Relaxed structures from a DFT study of an adatom of F on free-standing monolayer InSe

They can include metastable forms and reference structures, such as a clean host or a free molecule. Learned potentials proposed many of the starting structures, and made any amorphous part.

A slab (FIn72Se72, charge +2, net moment 1 μB), relaxed in r2SCAN+rVV10:
145
Lattice="24.0428 0 0 -12.0214 20.8217 0 0 0 21" pbc="T T F"
Se 4.019 2.32 6.592
Se 8.011 2.311 6.597
Se 12.022 2.304 6.597
Se 16.031 2.311 6.594
Se 20.022 2.322 6.588
Se 0 2.496 6.586
Se -2.01 5.778 6.623
Se 2.011 5.778 6.621
Se 6.006 5.782 6.599
Se 10.012 5.78 6.631
Se 14.033 5.78 6.621
Se 18.032 5.782 6.591
Se -4.015 9.25 6.587
Se 0.003 9.236 6.616
Se 4.011 9.252 6.578
Se 8.006 9.259 6.601
Se 12.023 9.262 6.623
Se 16.033 9.256 6.586
Se -6.019 12.719 6.588
Se 2.016 12.717 6.633
Se 6.013 12.721 6.576
Se 10.017 12.727 6.594
Se 14.024 12.725 6.59
Se -8.023 16.191 6.622
Se -4.022 16.205 6.621
Se 0.002 16.207 6.64
Se 4.02 16.2 6.604
Se 8.02 16.19 6.615
Se 12.022 16.178 6.588
Se -9.86 19.573 6.586
Se 9.859 19.573 6.581
Se -6.013 19.674 6.621
Se -2.003 19.671 6.58
Se 2.002 19.668 6.577
Se 6.01 19.671 6.616
Se -2.012 12.718 6.656
In -0.001 -0.001 6.893
In 8.037 0.003 7.881
In 16.005 0.003 7.877
In 4.086 0.067 7.939
In 19.952 0.065 7.931
In 2.102 3.506 7.938
In 6.034 3.483 7.885
In 10.021 3.45 7.872
In 14.024 3.455 7.871
In 18.007 3.485 7.882
In 21.94 3.504 7.938
In 0.001 6.929 7.9
In 12.026 6.942 7.866
In 4.02 6.961 7.882
In 7.999 6.95 7.872
In 16.042 6.953 7.872
In 20.017 6.951 7.881
In -2.013 10.376 7.877
In 2.018 10.387 7.878
In 5.999 10.419 7.872
In 10.005 10.418 7.87
In 14.044 10.416 7.872
In 18.03 10.408 7.873
In -4.041 13.886 7.876
In 0.012 13.883 7.872
In 4.036 13.886 7.875
In 8.003 13.859 7.877
In 12.022 13.852 7.882
In 16.028 13.859 7.88
In 10.033 17.245 7.931
In 14.005 17.248 7.938
In -6.024 17.359 7.9
In -2.017 17.377 7.877
In 2.027 17.373 7.875
In 6.015 17.352 7.893
In 0.002 20.811 7.872
In 4.033 0.04 10.719
In 8.034 0.001 10.666
In 16.008 0.001 10.661
In 20.006 0.039 10.71
In 2.052 3.473 10.718
In 6.024 3.477 10.678
In 10.02 3.45 10.661
In 14.026 3.455 10.659
In 18.018 3.479 10.675
In 21.991 3.471 10.718
In 0.001 6.926 10.682
In 7.999 6.95 10.661
In 12.026 6.942 10.66
In 20.021 6.949 10.665
In 4.017 6.959 10.666
In 16.043 6.952 10.659
In -2.013 10.377 10.667
In 2.019 10.387 10.666
In 5.999 10.419 10.658
In 10.006 10.419 10.659
In 14.043 10.417 10.659
In 18.03 10.408 10.659
In -4.04 13.885 10.667
In 0.012 13.883 10.668
In 4.036 13.886 10.663
In 8.003 13.862 10.661
In 12.022 13.864 10.675
In 16.028 13.862 10.664
In 10.037 17.305 10.71
In 14.001 17.308 10.718
In -6.025 17.36 10.681
In -2.016 17.377 10.666
In 2.027 17.373 10.663
In 6.017 17.353 10.675
In 0.002 20.811 10.658
Se 8.019 2.311 11.944
Se 12.023 2.304 11.931
Se 16.024 2.311 11.941
Se -2.023 5.801 11.946
Se 2.024 5.802 11.949
Se 6.011 5.788 11.943
Se 10.014 5.781 11.898
Se 14.032 5.78 11.906
Se 18.028 5.787 11.946
Se 0.004 9.249 11.934
Se -4.02 9.254 11.948
Se 8.007 9.26 11.927
Se 12.023 9.261 11.903
Se 16.032 9.255 11.942
Se -6.018 12.712 11.948
Se -2.01 12.719 11.884
Se 2.017 12.719 11.904
Se 10.013 12.722 11.94
Se 14.026 12.719 11.947
Se -8.01 16.167 11.946
Se -4.011 16.199 11.929
Se 0.003 16.207 11.898
Se 4.011 16.195 11.938
Se 8.006 16.168 11.941
Se -5.985 19.673 11.948
Se 5.984 19.67 11.941
Se 4.034 2.329 12.003
Se 20.007 2.326 11.998
Se 4.017 9.257 11.958
Se 6.012 12.716 11.955
Se 12.018 16.162 11.998
Se -1.996 19.673 11.955
Se 1.998 19.67 11.953
Se 0 2.557 12.083
Se -9.806 19.542 12.084
Se 9.806 19.541 12.07
In 24.041 -0.002 12.477
F 11.995 20.807 14.424

A slab (FIn72Se72, charge +1), relaxed in r2SCAN+rVV10:
145
Lattice="24.0428 0 0 -12.0214 20.8217 0 0 0 21" pbc="T T F"
Se 0.001 2.502 6.907
Se -2.055 5.956 6.952
Se 2.055 5.954 6.955
Se 4.106 2.245 7.109
Se 19.936 2.245 7.106
Se 0.001 9.35 7.136
Se 8.043 2.304 7.243
Se 15.999 2.305 7.24
Se 6.037 5.794 7.203
Se 10.029 5.788 7.248
Se 14.014 5.788 7.248
Se 18.007 5.794 7.202
Se -4.045 9.325 7.191
Se 4.045 9.324 7.191
Se -2.019 12.781 7.234
Se 2.019 12.781 7.233
Se 12.021 2.311 7.259
Se 8.033 9.28 7.255
Se 12.022 9.272 7.28
Se 16.01 9.28 7.255
Se -6.042 12.777 7.284
Se 6.043 12.776 7.284
Se 10.034 12.758 7.327
Se 14.01 12.759 7.328
Se -4.036 16.223 7.299
Se 0 16.219 7.271
Se 4.035 16.222 7.297
Se -6.029 19.665 7.322
Se -2.004 19.663 7.268
Se 2.004 19.663 7.267
Se 6.029 19.664 7.319
Se 12.022 16.242 7.414
Se -8.075 16.264 7.392
Se 8.076 16.263 7.391
Se -10.065 19.732 7.514
Se 10.066 19.732 7.508
In 2.102 3.618 8.104
In 21.94 3.619 8.1
In 0 6.986 8.286
In 0 0.365 8.38
In -4.018 6.994 8.413
In 4.019 6.993 8.415
In 8.031 0.007 8.548
In 12.022 0.002 8.541
In 16.011 0.007 8.545
In 6.031 3.477 8.467
In 10.028 3.479 8.532
In 14.015 3.479 8.531
In 18.012 3.477 8.465
In 12.022 6.948 8.538
In 8.028 6.956 8.509
In 16.015 6.956 8.508
In -6.031 10.444 8.525
In -2.013 10.448 8.459
In 2.014 10.448 8.459
In 6.032 10.444 8.526
In 0 13.898 8.524
In 4.061 0.064 8.619
In 19.984 0.063 8.614
In 10.023 10.42 8.566
In 14.02 10.42 8.566
In -8.028 13.904 8.604
In -4.015 13.9 8.554
In 4.015 13.9 8.554
In 8.029 13.903 8.604
In 12.022 13.888 8.639
In -6.01 17.364 8.622
In -2.006 17.359 8.558
In 2.006 17.358 8.557
In 6.01 17.364 8.62
In 10.051 17.362 8.745
In 13.992 17.36 8.747
Se -0.003 1.603 10.772
In 2.179 3.476 10.87
In 21.861 3.48 10.866
In 0 6.897 11.074
In -3.965 6.893 11.205
In 3.965 6.893 11.207
In -1.996 10.388 11.242
In 1.997 10.388 11.242
In 5.999 3.452 11.262
In 10.014 3.469 11.318
In 14.029 3.469 11.317
In 18.043 3.452 11.261
In 8.008 6.929 11.294
In 12.022 6.929 11.325
In 16.035 6.929 11.293
In 5.993 10.374 11.31
In 18.05 10.374 11.31
In -3.996 13.86 11.34
In 0 13.863 11.31
In 3.996 13.86 11.339
In -1.999 17.341 11.344
In 2 17.341 11.343
In -3.992 20.813 11.332
In 0.001 20.816 11.327
In 3.993 20.814 11.33
In 10.012 10.385 11.352
In 14.031 10.385 11.352
In 7.995 13.835 11.387
In 12.022 13.838 11.428
In 16.049 13.835 11.388
In -5.997 17.334 11.405
In 5.997 17.334 11.402
In -8.007 20.815 11.406
In 8.008 20.815 11.4
In 10.023 17.28 11.523
In 14.021 17.279 11.525
Se -1.918 5.626 12.367
Se 1.918 5.625 12.368
Se 3.888 2.373 12.516
Se 20.155 2.373 12.511
Se 5.963 5.768 12.514
Se 18.08 5.768 12.512
Se 0 9.148 12.452
Se -3.962 9.176 12.523
Se 3.963 9.176 12.523
Se 7.982 2.322 12.579
Se 12.022 2.314 12.594
Se 16.061 2.321 12.578
Se 10.002 5.779 12.59
Se 14.041 5.779 12.59
Se 7.991 9.223 12.598
Se 12.022 9.23 12.619
Se 16.053 9.222 12.597
Se -5.974 12.667 12.622
Se -1.987 12.668 12.575
Se 1.988 12.669 12.575
Se 5.975 12.668 12.622
Se -3.982 16.167 12.639
Se 0.001 16.168 12.607
Se 3.983 16.167 12.638
Se -5.984 19.674 12.65
Se -1.997 19.662 12.615
Se 1.999 19.662 12.614
Se 5.985 19.674 12.646
Se 10 12.681 12.665
Se 14.043 12.681 12.665
Se -7.966 16.132 12.701
Se 7.967 16.133 12.698
Se 12.021 16.126 12.788
In 12.021 20.777 12.813
Se -9.784 19.519 12.93
Se 9.783 19.52 12.928
F 0 1.44 14.093

A slab (FIn72Se72, charge +1), relaxed in r2SCAN+rVV10:
145
Lattice="24.0428 0 0 -12.0214 20.8217 0 0 0 21" pbc="T T F"
Se 9.852 19.568 6.909
Se 7.89 16.063 6.952
Se 5.836 19.622 6.953
Se 20.044 2.432 7.107
Se 3.922 16.145 7.134
Se 12.129 16.141 7.109
Se 16.005 2.329 7.202
Se 14.014 5.79 7.248
Se 18.023 5.812 7.242
Se 12.021 9.24 7.248
Se 1.96 12.681 7.232
Se 5.967 12.654 7.19
Se 10.02 12.695 7.202
Se 14.046 12.701 7.242
Se -0.059 16.178 7.232
Se 1.921 19.661 7.189
Se 7.974 2.308 7.327
Se 11.987 2.315 7.254
Se -1.996 5.766 7.321
Se 5.987 5.751 7.327
Se 10 5.773 7.28
Se -0.013 9.213 7.298
Se 3.976 9.198 7.283
Se 7.999 9.223 7.254
Se -4.008 9.253 7.268
Se 16.028 9.253 7.259
Se -6.012 12.723 7.268
Se -2.027 12.71 7.27
Se -8.026 16.209 7.322
Se -4.048 16.203 7.297
Se -2.067 19.664 7.283
Se 3.964 2.287 7.415
Se 1.972 5.694 7.391
Se -6.103 19.681 7.392
Se -0.037 2.237 7.515
Se -10.102 19.671 7.512
In 19.855 0.01 8.102
In 9.936 17.189 8.103
In 5.97 17.327 8.284
In 7.972 13.843 8.413
In 11.702 20.637 8.382
In 3.953 20.803 8.413
In 11.98 -0.001 8.524
In 14.003 3.472 8.508
In 18.014 3.482 8.466
In 12.013 6.935 8.538
In 16.013 6.943 8.532
In 20.019 6.95 8.547
In 5.99 10.374 8.524
In 10.009 10.39 8.508
In 14.02 10.396 8.532
In 18.028 10.408 8.542
In -0.017 13.871 8.523
In 3.978 13.852 8.457
In 12.024 13.857 8.466
In 16.029 13.86 8.547
In 1.964 17.34 8.457
In 7.986 -0.001 8.604
In 6.003 3.465 8.639
In 10.005 3.468 8.565
In 21.954 3.483 8.618
In -0.013 6.933 8.621
In 3.993 6.915 8.604
In 8.007 6.93 8.565
In -2.011 10.403 8.557
In 1.988 10.393 8.553
In -4.017 13.878 8.557
In -6.023 17.343 8.622
In -2.026 17.346 8.553
In 13.994 17.272 8.618
In 3.98 0.022 8.747
In 2.01 3.435 8.747
Se 10.631 20.017 10.774
In 19.938 0.148 10.868
In 10.097 17.191 10.868
In 6.046 17.371 11.073
In 4.021 13.897 11.24
In 8.032 13.94 11.205
In 2.025 17.355 11.24
In 4.067 20.807 11.205
In 12.06 0.001 11.309
In 14.036 3.468 11.293
In 18.052 3.468 11.261
In 12.03 6.944 11.325
In 16.029 6.936 11.318
In -4.01 6.956 11.332
In -6.008 10.412 11.328
In -1.999 10.418 11.344
In 2.014 10.429 11.339
In 6.032 10.443 11.309
In 10.022 10.42 11.293
In 14.022 10.412 11.318
In -8.002 13.87 11.332
In -3.998 13.881 11.344
In 0.013 13.888 11.308
In 12.03 13.897 11.262
In -1.982 17.35 11.339
In 8.062 0.004 11.387
In -2.004 3.478 11.405
In 6.046 3.49 11.428
In 10.041 3.475 11.351
In 0.006 6.959 11.404
In 4.035 6.979 11.387
In 8.031 6.957 11.351
In -10.011 17.347 11.404
In -5.991 17.346 11.404
In 4.064 0.038 11.525
In 2.066 3.501 11.525
Se 4.097 16.246 12.45
Se 8.106 16.345 12.367
Se 6.188 19.668 12.366
Se 20.041 2.179 12.515
Se 16.064 2.278 12.513
Se 6.053 12.8 12.521
Se 10.005 12.772 12.513
Se 11.908 16.265 12.513
Se 2.091 19.663 12.522
Se 12.059 2.306 12.597
Se 18.039 5.749 12.578
Se -2.027 5.801 12.649
Se 10.036 5.794 12.618
Se 14.035 5.77 12.59
Se -4.009 9.259 12.615
Se 0.01 9.288 12.639
Se 4.037 9.312 12.621
Se 8.027 9.289 12.597
Se 12.015 9.268 12.59
Se 16.026 9.252 12.594
Se -6.007 12.719 12.615
Se -1.982 12.736 12.607
Se 14 12.746 12.579
Se 2.042 12.764 12.573
Se -8.011 16.165 12.648
Se -3.972 16.185 12.639
Se 0.054 16.207 12.573
Se -1.938 19.66 12.621
Se 8.059 2.318 12.665
Se 6.037 5.819 12.665
Se 2.032 5.855 12.7
Se -5.935 19.653 12.7
In 0.035 0.02 12.814
Se 4.065 2.346 12.788
Se 0.006 2.587 12.929
Se -9.778 19.532 12.931
F 10.767 20.101 14.091

A slab (FIn72Se72, net moment 1 μB), relaxed in r2SCAN+rVV10:
145
Lattice="24.0428 0 0 -12.0214 20.8217 0 0 0 21" pbc="T T F"
Se 4.006 2.311 6.635
Se 8.011 2.315 6.621
Se 12.02 2.312 6.614
Se 16.03 2.314 6.622
Se 20.035 2.312 6.634
Se -2.006 5.781 6.634
Se 2.004 5.781 6.634
Se 6.01 5.779 6.62
Se 10.017 5.783 6.612
Se 14.023 5.783 6.612
Se 18.03 5.779 6.62
Se -4.007 9.255 6.609
Se -0.001 9.25 6.618
Se 4.006 9.255 6.61
Se 8.013 9.253 6.614
Se 12.02 9.253 6.612
Se 16.027 9.253 6.613
Se -6.01 12.724 6.61
Se -2.005 12.724 6.616
Se 2.004 12.724 6.616
Se 6.008 12.723 6.611
Se 10.02 12.725 6.623
Se 14.021 12.724 6.621
Se -8.018 16.195 6.638
Se -4.011 16.196 6.619
Se -0.001 16.194 6.617
Se 4.01 16.196 6.621
Se 8.016 16.194 6.637
Se 12.021 16.194 6.635
Se -6.013 19.666 6.636
Se -2.004 19.662 6.611
Se 2.001 19.663 6.612
Se 6.01 19.666 6.635
Se -0.001 2.312 6.699
Se -10.021 19.664 6.699
Se 10.016 19.664 6.701
In 4.022 0.008 7.925
In 8.024 0.002 7.896
In 16.017 0.001 7.897
In 20.015 0.01 7.925
In 2.02 3.48 7.922
In 6.013 3.471 7.904
In 10.019 3.472 7.891
In 14.021 3.471 7.891
In 18.028 3.472 7.905
In 22.02 3.48 7.922
In -0.001 6.944 7.906
In 4.013 6.948 7.894
In 8.016 6.94 7.89
In 12.02 6.94 7.888
In 16.024 6.94 7.89
In 20.027 6.948 7.894
In -6.011 10.411 7.887
In -2.005 10.41 7.891
In 2.003 10.41 7.891
In 6.008 10.41 7.888
In 10.018 10.407 7.891
In 14.023 10.407 7.89
In -4.009 13.88 7.892
In -0.001 13.88 7.891
In 4.007 13.88 7.893
In 8.009 13.87 7.897
In 12.021 13.876 7.905
In 16.031 13.869 7.896
In -6.007 17.349 7.908
In 6.007 17.35 7.909
In 10.017 17.329 7.925
In 14.023 17.331 7.926
In -2.005 17.351 7.892
In 2.002 17.351 7.893
In -0.002 20.819 7.888
In 24.04 -0.001 8.017
In 4.026 0.03 10.703
In 8.03 0 10.679
In 12.02 -0.001 10.673
In 16.012 0 10.68
In 20.011 0.033 10.703
In 2.044 3.472 10.7
In 6.018 3.474 10.692
In 10.02 3.473 10.675
In 14.02 3.473 10.675
In 18.023 3.475 10.692
In 21.997 3.472 10.701
In -0.001 6.941 10.689
In 8.018 6.941 10.675
In 12.021 6.94 10.673
In 16.023 6.941 10.674
In -4.017 6.954 10.677
In 4.015 6.954 10.678
In -6.01 10.41 10.672
In -2.005 10.411 10.676
In 2.004 10.411 10.677
In 6.009 10.41 10.673
In 10.018 10.405 10.676
In 14.023 10.406 10.675
In -8.007 13.865 10.679
In -4.007 13.88 10.677
In 0 13.881 10.675
In 4.007 13.88 10.678
In 8.006 13.866 10.68
In 12.021 13.869 10.693
In -6.01 17.35 10.692
In 10.036 17.312 10.703
In 14.004 17.316 10.705
In -2.004 17.35 10.678
In 2.002 17.351 10.678
In 6.009 17.351 10.692
Se 12.02 2.312 11.949
Se 8.012 9.253 11.949
Se 16.029 9.253 11.948
Se -2.003 12.724 11.95
Se 4.025 2.323 12.002
Se 8.024 2.314 11.956
Se 16.018 2.314 11.956
Se 20.016 2.324 12.003
Se -2.021 5.803 11.955
Se 2.019 5.803 11.955
Se 6.015 5.791 11.956
Se 10.02 5.785 11.951
Se 14.022 5.785 11.951
Se 18.026 5.792 11.956
Se -4.011 9.262 11.955
Se -0.001 9.259 11.954
Se 4.009 9.262 11.955
Se 12.021 9.25 11.952
Se -6.004 12.716 11.955
Se 2.002 12.724 11.951
Se 6.004 12.716 11.957
Se 10.013 12.714 11.956
Se 14.029 12.714 11.957
Se -8.006 16.17 11.955
Se -4.002 16.19 11.957
Se -0.001 16.192 11.951
Se 4.001 16.191 11.956
Se 8.004 16.17 11.958
Se 12.02 16.171 12.005
Se -5.986 19.668 11.956
Se -1.995 19.662 11.956
Se 1.993 19.663 11.956
Se 5.984 19.668 11.959
Se -0.001 2.568 12.1
Se -9.801 19.537 12.107
Se 9.797 19.536 12.102
In 24.039 0.001 12.425
F 0 0 14.391

A slab (FIn72Se72, net moment 1 μB), relaxed in r2SCAN+rVV10:
145
Lattice="24.0428 0 0 -12.0214 20.8217 0 0 0 21" pbc="T T F"
Se 7.956 16.138 6.626
Se 5.933 19.642 6.625
Se 20.042 2.38 6.706
Se 3.977 16.177 6.743
Se 12.083 16.167 6.706
Se -0.013 2.29 6.846
Se 8.001 2.315 6.808
Se 12.011 2.316 6.782
Se 16.028 2.319 6.777
Se -2.003 5.775 6.829
Se 1.999 5.758 6.837
Se 6.006 5.77 6.808
Se 10.014 5.781 6.792
Se 14.022 5.786 6.781
Se 18.026 5.798 6.776
Se -0.004 9.242 6.795
Se 3.999 9.238 6.79
Se 8.011 9.243 6.782
Se 12.023 9.25 6.781
Se -4.006 9.256 6.785
Se 16.03 9.254 6.787
Se -6.008 12.723 6.785
Se -2.011 12.719 6.789
Se 1.988 12.708 6.771
Se 5.997 12.698 6.757
Se 10.023 12.72 6.777
Se 14.035 12.711 6.776
Se -8.021 16.199 6.829
Se -4.019 16.197 6.795
Se -0.021 16.189 6.771
Se -10.043 19.664 6.845
Se -6.035 19.673 6.837
Se -2.021 19.665 6.79
Se 1.974 19.666 6.757
Se 10.01 19.66 6.782
Se 3.987 2.301 6.857
In 19.94 0.016 7.87
In 9.985 17.261 7.871
In 6.011 17.352 7.947
In 18.043 3.479 8.035
In 3.998 13.868 8.028
In 7.995 13.884 8.01
In 12.035 13.886 8.035
In 1.988 17.35 8.028
In 4.001 20.803 8.01
In 8.009 0.003 8.083
In 12.008 0.001 8.055
In 1.971 3.448 8.122
In 6.003 3.465 8.099
In 10.013 3.47 8.07
In 14.019 3.471 8.051
In 22.035 3.451 8.084
In 0 6.941 8.093
In 4.007 6.934 8.083
In 8.012 6.936 8.07
In 12.02 6.939 8.061
In 16.024 6.942 8.06
In 20.025 6.948 8.066
In -6.009 10.412 8.062
In -2.004 10.407 8.067
In 1.999 10.403 8.064
In 6.005 10.398 8.055
In 10.016 10.405 8.051
In 14.024 10.406 8.06
In -4.01 13.882 8.067
In -0.004 13.878 8.052
In 16.03 13.867 8.066
In -6.01 17.35 8.094
In -2.012 17.35 8.064
In 14.007 17.357 8.086
In -8.05 20.804 8.122
In 11.974 20.793 8.25
In 19.896 0.108 10.642
In 10.043 17.178 10.642
In 6.036 17.366 10.74
In 12.036 0.001 10.839
In 14.028 3.47 10.834
In 18.045 3.483 10.827
In 12.025 6.943 10.847
In 16.029 6.941 10.845
In -4.012 6.95 10.847
In -6.006 10.414 10.848
In 2.007 10.415 10.85
In 6.02 10.422 10.839
In 10.02 10.414 10.834
In 14.025 10.411 10.845
In -8.008 13.872 10.847
In 0.006 13.884 10.837
In 4.012 13.884 10.81
In 8.013 13.912 10.802
In 12.039 13.887 10.826
In 2.009 17.354 10.81
In 4.033 20.805 10.802
In 4.009 0.02 10.908
In 8.037 0.004 10.865
In 22.043 3.437 10.879
In 2.024 3.461 10.908
In 6.026 3.479 10.884
In 10.027 3.473 10.855
In 0.006 6.944 10.875
In 8.021 6.946 10.855
In 4.022 6.958 10.865
In -1.999 10.411 10.853
In -4.004 13.884 10.853
In -6.005 17.354 10.875
In -1.998 17.351 10.85
In 13.998 17.373 10.88
Se 10.319 19.84 10.875
Se 4.046 16.217 12.049
Se 8.034 2.316 12.146
Se 12.035 2.311 12.12
Se 16.045 2.297 12.079
Se 20.027 2.272 12.12
Se -2.019 5.783 12.118
Se 2.025 5.808 12.143
Se 6.023 5.799 12.146
Se 10.026 5.788 12.128
Se 14.029 5.779 12.119
Se 18.032 5.78 12.121
Se -4.006 9.259 12.129
Se 0.005 9.266 12.136
Se 4.02 9.278 12.128
Se 8.02 9.267 12.12
Se 12.019 9.259 12.119
Se 16.03 9.255 12.119
Se -6.006 12.723 12.129
Se -1.994 12.729 12.12
Se 2.018 12.739 12.109
Se 10.012 12.746 12.079
Se 14.021 12.726 12.121
Se 6.025 12.751 12.092
Se -8.022 16.182 12.118
Se -3.994 16.192 12.137
Se 0.02 16.199 12.109
Se 11.981 16.208 12.12
Se 8.034 16.25 12.063
Se -5.979 19.67 12.144
Se -1.976 19.663 12.129
Se 2.034 19.663 12.092
Se 6.068 19.653 12.064
Se 4.03 2.326 12.188
Se 0.012 2.582 12.39
Se -9.78 19.542 12.394
In 12.013 20.817 12.567
F 11.359 20.446 14.375

A slab (FIn72Se72, net moment 1 μB), relaxed in r2SCAN+rVV10:
145
Lattice="24.0428 0 0 -12.0214 20.8217 0 0 0 21" pbc="T T F"
Se -2.023 5.87 6.619
Se 2.024 5.87 6.619
Se 4.063 2.278 6.702
Se 19.98 2.279 6.702
Se 0 9.296 6.74
Se 0 2.328 6.781
Se 8.032 2.316 6.772
Se 12.022 2.317 6.785
Se 16.012 2.316 6.773
Se 6.017 5.788 6.773
Se 10.022 5.79 6.778
Se 14.021 5.79 6.778
Se 18.027 5.788 6.774
Se -4.024 9.286 6.754
Se 4.024 9.286 6.754
Se 8.023 9.268 6.78
Se 12.022 9.265 6.79
Se 16.021 9.268 6.78
Se -6.021 12.746 6.789
Se 6.021 12.746 6.789
Se 10.027 12.741 6.807
Se 14.016 12.741 6.807
Se -2.01 12.752 6.769
Se 2.01 12.752 6.769
Se -8.034 16.218 6.837
Se -4.016 16.209 6.794
Se 0 16.209 6.788
Se 4.016 16.209 6.794
Se 8.035 16.218 6.837
Se -10.033 19.695 6.847
Se -6.019 19.673 6.829
Se -2.002 19.667 6.783
Se 2.003 19.667 6.784
Se 6.019 19.673 6.829
Se 10.035 19.696 6.849
Se 12.022 16.224 6.858
In 2.068 3.552 7.864
In 21.976 3.552 7.865
In 0 6.945 7.941
In 6.014 3.462 8.03
In 18.03 3.462 8.031
In -3.994 6.961 8.006
In 3.994 6.961 8.005
In 8.019 6.951 8.047
In 16.024 6.951 8.048
In -2.011 10.431 8.025
In 2.011 10.431 8.025
In 3.993 0.019 8.084
In 8.027 0.011 8.064
In 12.022 0.003 8.06
In 16.017 0.011 8.064
In 20.05 0.019 8.085
In 10.021 3.478 8.057
In 14.022 3.479 8.057
In 12.022 6.948 8.059
In -6.019 10.428 8.053
In 6.019 10.428 8.053
In 10.021 10.421 8.069
In 14.023 10.421 8.069
In -8.02 13.89 8.083
In -4.011 13.894 8.063
In 0 13.892 8.052
In 4.011 13.894 8.064
In 8.021 13.89 8.083
In 12.022 13.895 8.099
In -10.021 17.398 8.121
In -6.01 17.356 8.093
In -2.006 17.359 8.067
In 2.006 17.359 8.067
In 6.01 17.356 8.093
In 10.021 17.398 8.122
In 0.001 0.065 8.256
In 2.166 3.54 10.636
In 21.876 3.541 10.637
In 0 6.914 10.735
In 8.025 0.004 10.845
In 12.022 -0.001 10.846
In 16.018 0.004 10.845
In 6.015 3.457 10.822
In 10.017 3.475 10.842
In 14.025 3.475 10.842
In 18.028 3.457 10.823
In -3.979 6.93 10.799
In 3.979 6.93 10.798
In 8.012 6.942 10.831
In 12.021 6.941 10.844
In 16.03 6.942 10.831
In -6.005 10.402 10.837
In -2.003 10.41 10.808
In 2.004 10.41 10.808
In 6.005 10.402 10.837
In -4.004 13.881 10.85
In 0 13.879 10.837
In 4.004 13.881 10.85
In 3.976 0.018 10.878
In 20.067 0.019 10.879
Se 0 1.966 10.872
In 10.016 10.407 10.854
In 14.027 10.407 10.854
In -8.006 13.864 10.865
In 8.007 13.864 10.865
In 12.022 13.867 10.884
In -6.01 17.349 10.874
In 6.01 17.349 10.875
In 10.035 17.343 10.907
In 14.008 17.344 10.906
In -2.005 17.353 10.852
In 2.005 17.353 10.853
Se 0 9.212 12.044
Se 3.975 2.347 12.115
Se 8.011 2.321 12.119
Se 12.021 2.318 12.116
Se 16.032 2.321 12.119
Se 20.068 2.348 12.117
Se -1.964 5.743 12.059
Se 1.965 5.742 12.058
Se 5.988 5.782 12.074
Se 10.012 5.788 12.116
Se 14.031 5.788 12.116
Se 18.055 5.782 12.075
Se -3.99 9.232 12.089
Se 3.991 9.231 12.089
Se 8.005 9.247 12.118
Se 12.021 9.249 12.126
Se 16.037 9.247 12.118
Se -5.995 12.705 12.127
Se -1.997 12.708 12.108
Se 1.997 12.708 12.108
Se 5.996 12.705 12.127
Se 10.011 12.71 12.146
Se 14.032 12.71 12.146
Se -8.004 16.169 12.143
Se -3.999 16.189 12.136
Se 0 16.189 12.119
Se 3.999 16.189 12.137
Se 8.004 16.169 12.144
Se -6.003 19.683 12.116
Se -2 19.667 12.128
Se 2 19.667 12.128
Se 6.004 19.683 12.117
Se 12.022 16.174 12.186
Se -9.792 19.525 12.391
Se 9.793 19.525 12.391
In 0 0.012 12.569
F 0.001 0.75 14.381
